Relaxed surfaces of Fe3AlMn4 (P4mm)

Miller indices refer to the conventional cell with roughly a = 2.9 Å, c = 11.9 Å. A slab's termination, or an adsorbate's site, needn't be the most stable one. Unless it was free, the lattice is the bulk crystal's, which may come from another functional.

A (001) slab (2 Al, 6 Fe and 8 Mn atoms, net moment 0.6 μB), relaxed in RPBE with the first 8 atoms held:
16
Lattice="3.019 0 0 0 3.019 0 0 0 35.0987" pbc="T T F"
Al 1.51 1.51 5.983
Fe 0 0 7.235
Mn 1.51 1.51 8.636
Mn 0 0 9.988
Mn 1.51 1.51 11.48
Mn 0 0 12.843
Fe 1.51 1.51 14.298
Fe 0 0 15.574
Al 1.51 1.51 17.026
Fe 0 0 18.402
Mn 1.51 1.51 19.774
Mn 0 0 21.126
Mn 1.51 1.51 22.621
Mn 0 0 23.986
Fe 1.51 1.51 25.481
Fe 0 0 26.718

A (001) slab with H added as an adsorbate (8 Al, 24 Fe, 1 H and 32 Mn atoms, net moment 2.2 μB), relaxed in RPBE with the first 32 atoms held:
65
Lattice="6.038 0 0 0 6.038 0 0 0 35.0987" pbc="T T F"
Al 1.51 1.51 5.983
Al 4.529 1.51 5.983
Al 1.51 4.529 5.983
Al 4.529 4.529 5.983
Fe 0 0 7.235
Fe 3.019 0 7.235
Fe 0 3.019 7.235
Fe 3.019 3.019 7.235
Mn 1.51 1.51 8.636
Mn 4.529 1.51 8.636
Mn 1.51 4.529 8.636
Mn 4.529 4.529 8.636
Mn 0 0 9.988
Mn 3.019 0 9.988
Mn 0 3.019 9.988
Mn 3.019 3.019 9.988
Mn 1.51 1.51 11.48
Mn 4.529 1.51 11.48
Mn 1.51 4.529 11.48
Mn 4.529 4.529 11.48
Mn 0 0 12.843
Mn 3.019 0 12.843
Mn 0 3.019 12.843
Mn 3.019 3.019 12.843
Fe 1.51 1.51 14.298
Fe 4.529 1.51 14.298
Fe 1.51 4.529 14.298
Fe 4.529 4.529 14.298
Fe 0 0 15.574
Fe 3.019 0 15.574
Fe 0 3.019 15.574
Fe 3.019 3.019 15.574
Al 1.51 1.51 17.026
Al 4.529 1.511 17.025
Al 1.51 4.529 17.025
Al 4.529 4.528 17.025
Fe 3.02 0 18.4
Fe 6.037 0 18.4
Fe 0 3.02 18.402
Fe 3.019 3.02 18.402
Mn 1.51 1.511 19.772
Mn 4.529 1.511 19.77
Mn 1.51 4.53 19.771
Mn 4.529 4.529 19.772
Mn 3.02 3.021 21.121
Mn 6.037 3.021 21.121
Mn 3.02 6.037 21.116
Mn 6.037 6.037 21.116
Mn 1.51 1.507 22.616
Mn 4.529 1.512 22.612
Mn 1.51 4.528 22.615
Mn 4.529 4.53 22.617
Mn 0.006 0.014 23.975
Mn 3.013 0.014 23.975
Mn 0.01 3.002 23.977
Mn 3.009 3.002 23.977
Fe 4.529 4.546 25.438
Fe 1.51 1.507 25.526
Fe 4.529 1.507 25.472
Fe 1.51 4.518 25.45
Fe 3.062 3.074 26.7
Fe 5.995 3.074 26.7
Fe 3.032 6.004 26.714
Fe 6.025 6.004 26.714
H 1.51 0.977 27.184

A (001) slab with H added as an adsorbate (8 Al, 24 Fe, 1 H and 32 Mn atoms, net moment 2.3 μB), relaxed in RPBE with the first 32 atoms held:
65
Lattice="6.038 0 0 0 6.038 0 0 0 35.0987" pbc="T T F"
Al 1.51 1.51 5.983
Al 4.529 1.51 5.983
Al 1.51 4.529 5.983
Al 4.529 4.529 5.983
Fe 0 0 7.235
Fe 3.019 0 7.235
Fe 0 3.019 7.235
Fe 3.019 3.019 7.235
Mn 1.51 1.51 8.636
Mn 4.529 1.51 8.636
Mn 1.51 4.529 8.636
Mn 4.529 4.529 8.636
Mn 0 0 9.988
Mn 3.019 0 9.988
Mn 0 3.019 9.988
Mn 3.019 3.019 9.988
Mn 1.51 1.51 11.48
Mn 4.529 1.51 11.48
Mn 1.51 4.529 11.48
Mn 4.529 4.529 11.48
Mn 0 0 12.843
Mn 3.019 0 12.843
Mn 0 3.019 12.843
Mn 3.019 3.019 12.843
Fe 1.51 1.51 14.298
Fe 4.529 1.51 14.298
Fe 1.51 4.529 14.298
Fe 4.529 4.529 14.298
Fe 0 0 15.574
Fe 3.019 0 15.574
Fe 0 3.019 15.574
Fe 3.019 3.019 15.574
Al 1.51 1.51 17.027
Al 4.528 1.51 17.026
Al 1.51 4.528 17.026
Al 4.528 4.528 17.026
Fe -0.001 -0.001 18.401
Fe 3.02 0 18.402
Fe 0 3.02 18.402
Fe 3.019 3.019 18.403
Mn 1.509 1.509 19.776
Mn 4.529 1.51 19.774
Mn 1.51 4.529 19.774
Mn 4.528 4.528 19.774
Mn 3.019 3.019 21.126
Mn 6.037 3.02 21.124
Mn 3.02 6.037 21.124
Mn 6.037 6.037 21.122
Mn 1.507 1.507 22.627
Mn 4.528 1.51 22.622
Mn 1.51 4.528 22.622
Mn 4.528 4.528 22.621
Mn 0.002 0.002 23.985
Mn 3.011 0.006 23.986
Mn 0.006 3.011 23.986
Mn 3.01 3.01 23.986
Fe 1.507 1.507 25.522
Fe 4.523 1.508 25.473
Fe 1.508 4.523 25.473
Fe 4.535 4.535 25.465
Fe 6.019 3.034 26.722
Fe 3.059 3.059 26.714
Fe 3.034 6.019 26.722
Fe 6.015 6.015 26.725
H 1.278 1.278 27.206

A (001) slab with H added as an adsorbate (8 Al, 24 Fe, 1 H and 32 Mn atoms, net moment 2.3 μB), relaxed in RPBE with the first 32 atoms held:
65
Lattice="6.038 0 0 0 6.038 0 0 0 35.0987" pbc="T T F"
Al 1.51 1.51 5.983
Al 4.529 1.51 5.983
Al 1.51 4.529 5.983
Al 4.529 4.529 5.983
Fe 0 0 7.235
Fe 3.019 0 7.235
Fe 0 3.019 7.235
Fe 3.019 3.019 7.235
Mn 1.51 1.51 8.636
Mn 4.529 1.51 8.636
Mn 1.51 4.529 8.636
Mn 4.529 4.529 8.636
Mn 0 0 9.988
Mn 3.019 0 9.988
Mn 0 3.019 9.988
Mn 3.019 3.019 9.988
Mn 1.51 1.51 11.48
Mn 4.529 1.51 11.48
Mn 1.51 4.529 11.48
Mn 4.529 4.529 11.48
Mn 0 0 12.843
Mn 3.019 0 12.843
Mn 0 3.019 12.843
Mn 3.019 3.019 12.843
Fe 1.51 1.51 14.298
Fe 4.529 1.51 14.298
Fe 1.51 4.529 14.298
Fe 4.529 4.529 14.298
Fe 0 0 15.574
Fe 3.019 0 15.574
Fe 0 3.019 15.574
Fe 3.019 3.019 15.574
Al 1.51 1.51 17.027
Al 4.529 1.51 17.026
Al 1.51 4.529 17.026
Al 4.529 4.529 17.026
Fe 0 0 18.401
Fe 3.019 0 18.401
Fe 0 3.019 18.401
Fe 3.019 3.019 18.401
Mn 1.51 1.51 19.777
Mn 4.529 1.51 19.773
Mn 1.51 4.529 19.773
Mn 4.529 4.529 19.773
Mn 0 0 21.124
Mn 3.019 0 21.124
Mn 0 3.019 21.124
Mn 3.019 3.019 21.124
Mn 1.51 1.51 22.63
Mn 4.529 1.51 22.623
Mn 1.51 4.529 22.623
Mn 4.529 4.529 22.618
Mn 0.001 0.001 23.987
Mn 3.018 0.001 23.987
Mn 0.001 3.018 23.987
Mn 3.018 3.018 23.987
Fe 1.51 1.51 25.507
Fe 4.529 1.51 25.475
Fe 1.51 4.529 25.475
Fe 4.529 4.529 25.479
Fe 3.032 3.032 26.723
Fe 6.025 3.032 26.723
Fe 3.032 6.025 26.723
Fe 6.025 6.025 26.723
H 1.51 1.51 27.21

A (001) slab (8 Al, 24 Fe and 32 Mn atoms, net moment 2.3 μB), relaxed in RPBE with the first 32 atoms held:
64
Lattice="6.038 0 0 0 6.038 0 0 0 35.0987" pbc="T T F"
Al 1.51 1.51 5.983
Al 4.529 1.51 5.983
Al 1.51 4.529 5.983
Al 4.529 4.529 5.983
Fe 0 0 7.235
Fe 3.019 0 7.235
Fe 0 3.019 7.235
Fe 3.019 3.019 7.235
Mn 1.51 1.51 8.636
Mn 4.529 1.51 8.636
Mn 1.51 4.529 8.636
Mn 4.529 4.529 8.636
Mn 0 0 9.988
Mn 3.019 0 9.988
Mn 0 3.019 9.988
Mn 3.019 3.019 9.988
Mn 1.51 1.51 11.48
Mn 4.529 1.51 11.48
Mn 1.51 4.529 11.48
Mn 4.529 4.529 11.48
Mn 0 0 12.843
Mn 3.019 0 12.843
Mn 0 3.019 12.843
Mn 3.019 3.019 12.843
Fe 1.51 1.51 14.298
Fe 4.529 1.51 14.298
Fe 1.51 4.529 14.298
Fe 4.529 4.529 14.298
Fe 0 0 15.574
Fe 3.019 0 15.574
Fe 0 3.019 15.574
Fe 3.019 3.019 15.574
Al 1.51 1.51 17.029
Al 4.529 1.51 17.029
Al 1.51 4.529 17.029
Al 4.529 4.529 17.029
Fe 0 0 18.408
Fe 3.019 0 18.408
Fe 3.02 3.02 18.407
Fe 6.037 3.02 18.407
Mn 1.51 1.511 19.777
Mn 4.529 1.51 19.778
Mn 1.51 4.529 19.779
Mn 4.529 4.53 19.78
Mn 0.002 0.003 21.129
Mn 3.017 0.003 21.129
Mn 0.001 3.019 21.129
Mn 3.018 3.019 21.129
Mn 1.51 1.512 22.63
Mn 4.529 1.51 22.626
Mn 1.51 4.53 22.625
Mn 4.529 4.532 22.621
Mn 3.02 0 23.988
Mn 6.037 0 23.988
Mn 3.022 3.023 23.986
Mn 6.035 3.023 23.986
Fe 1.51 1.514 25.481
Fe 4.529 1.512 25.485
Fe 1.51 4.531 25.485
Fe 4.529 4.53 25.486
Fe 0.001 0.003 26.721
Fe 3.018 0.003 26.721
Fe 0.001 3.02 26.723
Fe 3.018 3.02 26.723
